Relaxed surfaces of SiS2 (Ibam)

Miller indices refer to the conventional cell with roughly a = 5.6 Å, b = 9.6 Å, c = 5.5 Å. A slab's termination, or an adsorbate's site, needn't be the most stable one. Unless it was free, the lattice is the bulk crystal's, which may come from another functional.

A (110) slab (8 S and 4 Si atoms), relaxed in r2SCAN:
12
Lattice="5.497 0 0 2.7485 5.4519 0 0 0 21.5021" pbc="T T F"
S 2.749 2.46 6.505
S 5.497 0.658 7.868
Si 1.379 2.261 8.121
Si 4.118 2.261 8.121
S 5.497 3.867 8.361
S 2.749 2.065 9.739
S 5.497 0.28 11.763
S 5.497 3.93 13.141
Si 1.369 0.084 13.381
Si 4.128 0.084 13.381
S 2.749 1.687 13.634
S 2.749 5.337 14.997

A (110) slab with CO added as an adsorbate (1 C, 1 O, 16 S and 8 Si atoms), relaxed in r2SCAN with the first 12 atoms held:
26
Lattice="2.7485 5.4519 0 -8.2455 5.4519 0 0 0 21.5021" pbc="T T F"
S -2.749 2.46 5.255
S -5.497 7.912 5.255
S 0 0.658 6.618
S -2.749 6.11 6.618
Si -1.379 2.261 6.871
Si -6.866 7.713 6.871
Si -4.128 7.713 6.871
Si -1.369 7.713 6.871
S -5.497 3.867 7.111
S 0 3.867 7.111
S -2.749 2.065 8.489
S -5.497 7.517 8.489
S -0.006 0.36 10.504
S -2.764 5.81 10.503
S -5.508 3.992 11.844
S -0.011 3.993 11.843
Si -6.886 5.592 12.124
Si -4.13 5.592 12.122
Si -1.39 5.593 12.114
Si 1.368 5.594 12.114
S -5.507 7.191 12.406
S -0.012 7.194 12.39
S -2.754 5.372 13.731
S -5.514 10.824 13.731
O -5.523 4.234 15.58
C -2.781 8.702 16.13

A (110) slab with H added as an adsorbate (1 H, 8 S and 4 Si atoms, net moment 1 μB), relaxed in RPBE with the first 6 atoms held:
13
Lattice="5.497 0 0 2.7485 5.4519 0 0 0 21.5345" pbc="T T F"
S 2.749 2.669 4.455
S 5.497 0.853 5.833
Si 1.381 2.472 6.099
Si 4.116 2.472 6.099
S 5.497 4.091 6.364
S 2.749 2.276 7.743
S 5.569 0.181 11.344
S 5.52 3.801 12.419
Si 4.106 0.013 12.855
Si 4.124 5.366 13.114
S 2.708 1.615 13.155
H 4.996 4.68 14.388
S 8.067 5.229 14.608

A (110) slab with H added as an adsorbate (1 H, 8 S and 4 Si atoms, net moment 0.3 μB), relaxed in RPBE with the first 6 atoms held:
13
Lattice="5.497 0 0 2.7485 5.4519 0 0 0 21.5345" pbc="T T F"
S 2.749 2.669 4.455
S 5.497 0.853 5.833
Si 1.381 2.472 6.099
Si 4.116 2.472 6.099
S 5.497 4.091 6.364
S 2.749 2.276 7.743
S 5.372 0.124 11.353
Si 1.244 0.245 13.031
S 2.767 1.683 12.999
H 2.098 3.236 13.031
Si 6.964 4.896 13.034
S 5.129 3.861 13.057
S 5.368 0.148 14.707

A (110) slab with H added as an adsorbate (1 H, 8 S and 4 Si atoms, net moment 1 μB), relaxed in RPBE with the first 6 atoms held:
13
Lattice="5.497 0 0 2.7485 5.4519 0 0 0 21.5345" pbc="T T F"
S 2.749 2.669 4.455
S 5.497 0.853 5.833
Si 1.381 2.472 6.099
Si 4.116 2.472 6.099
S 5.497 4.091 6.364
S 2.749 2.276 7.743
S 2.754 5.288 11.704
S 2.344 2.041 12.298
Si 1.401 0.309 13.25
Si 4.241 0.454 13.382
H 2.669 2.749 13.402
S 5.586 4.282 13.758
S 5.734 0.654 14.997

A (110) slab with H added as an adsorbate (1 H, 8 S and 4 Si atoms, net moment 1 μB), relaxed in RPBE with the first 6 atoms held:
13
Lattice="5.497 0 0 2.7485 5.4519 0 0 0 21.5345" pbc="T T F"
S 2.749 2.669 4.455
S 5.497 0.853 5.833
Si 1.381 2.472 6.099
Si 4.116 2.472 6.099
S 5.497 4.091 6.364
S 2.749 2.276 7.743
S 0.143 0.177 11.331
S 5.714 3.738 12.3
Si 4.333 5.301 12.89
Si 6.978 5.344 12.909
S 2.909 1.568 13.072
H 2.603 3.854 14.877
S 7.649 5.129 14.978

A (110) slab (8 S and 4 Si atoms), relaxed in RPBE with the first 6 atoms held:
12
Lattice="5.497 0 0 2.7485 5.4519 0 0 0 21.5345" pbc="T T F"
S 2.749 2.669 4.455
S 5.497 0.853 5.833
Si 1.381 2.472 6.099
Si 4.116 2.472 6.099
S 5.497 4.091 6.364
S 2.749 2.276 7.743
S 5.515 0.182 11.351
S 5.515 3.81 12.709
Si 4.135 5.426 12.993
Si 6.896 5.426 12.994
S 2.767 1.59 13.279
S 2.767 5.216 14.635

A (110) slab (8 S and 4 Si atoms), relaxed in r2SCAN+D4:
12
Lattice="5.5226 0 0 2.7613 5.5638 0 0 0 21.6697" pbc="T T F"
S 2.761 3.024 6.813
S 5.523 1.116 8.013
Si 1.383 2.69 8.401
Si 4.14 2.69 8.401
S 5.523 4.273 8.767
S 2.761 2.35 9.99
S 5.523 0.359 11.679
S 5.523 4 12.903
Si 1.378 0.019 13.269
Si 4.144 0.019 13.269
S 2.761 1.593 13.657
S 2.761 5.249 14.857

A (110) slab with CO added as an adsorbate (1 C, 1 O, 16 S and 8 Si atoms), relaxed in r2SCAN+D4 with the first 12 atoms held:
26
Lattice="2.7613 5.5638 0 -8.2838 5.5638 0 0 0 21.6697" pbc="T T F"
S -2.761 3.024 5.563
S -5.523 8.588 5.563
S 0 1.116 6.763
S -2.761 6.68 6.763
Si -1.383 2.69 7.151
Si -6.901 8.254 7.151
Si -4.144 8.254 7.151
Si -1.378 8.254 7.151
S -5.523 4.273 7.517
S 0 4.273 7.517
S -2.761 2.35 8.74
S -5.523 7.914 8.74
S 0.03 0.349 10.423
S -2.761 5.914 10.422
S -5.507 3.978 11.626
S 0.014 3.989 11.601
Si -6.888 5.553 12.02
Si -4.127 5.554 12.02
Si -1.366 5.566 11.994
Si 1.397 5.565 11.994
S -5.508 7.127 12.426
S 0.016 7.139 12.393
S -2.729 5.213 13.591
S -5.524 10.774 13.591
C -5.503 4.84 15.487
O -5.5 4.982 16.604

A (110) slab with H added as an adsorbate (1 H, 8 S and 4 Si atoms, net moment 1 μB), relaxed in RPBE with the first 6 atoms held:
13
Lattice="5.5226 0 0 2.7613 5.5638 0 0 0 21.7035" pbc="T T F"
S 2.761 2.818 4.579
S 5.523 0.963 5.902
Si 1.385 2.574 6.212
Si 4.137 2.574 6.212
S 5.523 4.185 6.522
S 2.761 2.333 7.847
H 6.927 3.847 11.606
S 5.706 0.801 11.657
S 5.913 4.221 12.493
Si 4.279 0.363 13.201
Si 1.442 0.375 13.359
S 2.901 1.912 13.728
S 5.527 0.072 14.934

A (110) slab with H added as an adsorbate (1 H, 8 S and 4 Si atoms, net moment 1 μB), relaxed in RPBE with the first 6 atoms held:
13
Lattice="5.5226 0 0 2.7613 5.5638 0 0 0 21.7035" pbc="T T F"
S 2.761 2.818 4.579
S 5.523 0.963 5.902
Si 1.385 2.574 6.212
Si 4.137 2.574 6.212
S 5.523 4.185 6.522
S 2.761 2.333 7.847
S 2.88 5.366 11.813
S 2.397 2.09 12.376
Si 1.496 0.356 13.352
Si 4.361 0.489 13.45
H 2.751 2.792 13.475
S 5.705 4.465 13.9
S 5.827 0.733 15.076

A (110) slab (8 S and 4 Si atoms), relaxed in RPBE with the first 6 atoms held:
12
Lattice="5.5226 0 0 2.7613 5.5638 0 0 0 21.7035" pbc="T T F"
S 2.761 2.818 4.579
S 5.523 0.963 5.902
Si 1.385 2.574 6.212
Si 4.137 2.574 6.212
S 5.523 4.185 6.522
S 2.761 2.333 7.847
S 5.526 0.382 11.333
S 5.525 4.101 12.673
Si 1.379 0.151 12.969
Si 4.15 0.151 12.968
S 2.765 1.763 13.269
S 2.764 5.483 14.603

A (110) slab (8 S and 4 Si atoms), relaxed in r2SCAN+rVV10:
12
Lattice="5.5243 0 0 2.7621 5.5168 0 0 0 21.665" pbc="T T F"
S 2.762 3.009 6.798
S 5.524 1.116 8.014
Si 1.384 2.694 8.39
Si 4.141 2.694 8.39
S 5.524 4.281 8.745
S 2.762 2.375 9.986
S 5.524 0.445 11.679
S 5.524 4.056 12.92
Si 1.378 0.126 13.275
Si 4.146 0.126 13.275
S 2.762 1.704 13.651
S 2.762 5.327 14.867

A (110) slab with CO added as an adsorbate (1 C, 1 O, 16 S and 8 Si atoms), relaxed in r2SCAN+rVV10 with the first 12 atoms held:
26
Lattice="2.7621 5.5168 0 -8.2864 5.5168 0 0 0 21.665" pbc="T T F"
S -2.762 3.009 5.548
S -5.524 8.526 5.548
S 0 1.116 6.764
S -2.762 6.633 6.764
Si -1.384 2.694 7.14
Si -6.903 8.211 7.14
Si -4.146 8.211 7.14
Si -1.378 8.211 7.14
S -5.524 4.281 7.495
S 0 4.281 7.495
S -2.762 2.375 8.736
S -5.524 7.892 8.736
S 0.004 0.441 10.416
S -2.765 5.948 10.411
S -5.528 4.035 11.599
S 0.005 4.032 11.62
Si -6.906 5.615 12.01
Si -4.141 5.607 12.005
Si -1.383 5.608 11.998
Si 1.383 5.617 12.002
S -5.518 7.182 12.412
S -0.006 7.187 12.399
S -2.757 5.27 13.588
S -5.529 10.802 13.594
C -5.517 3.923 15.092
O -2.714 8.399 15.521
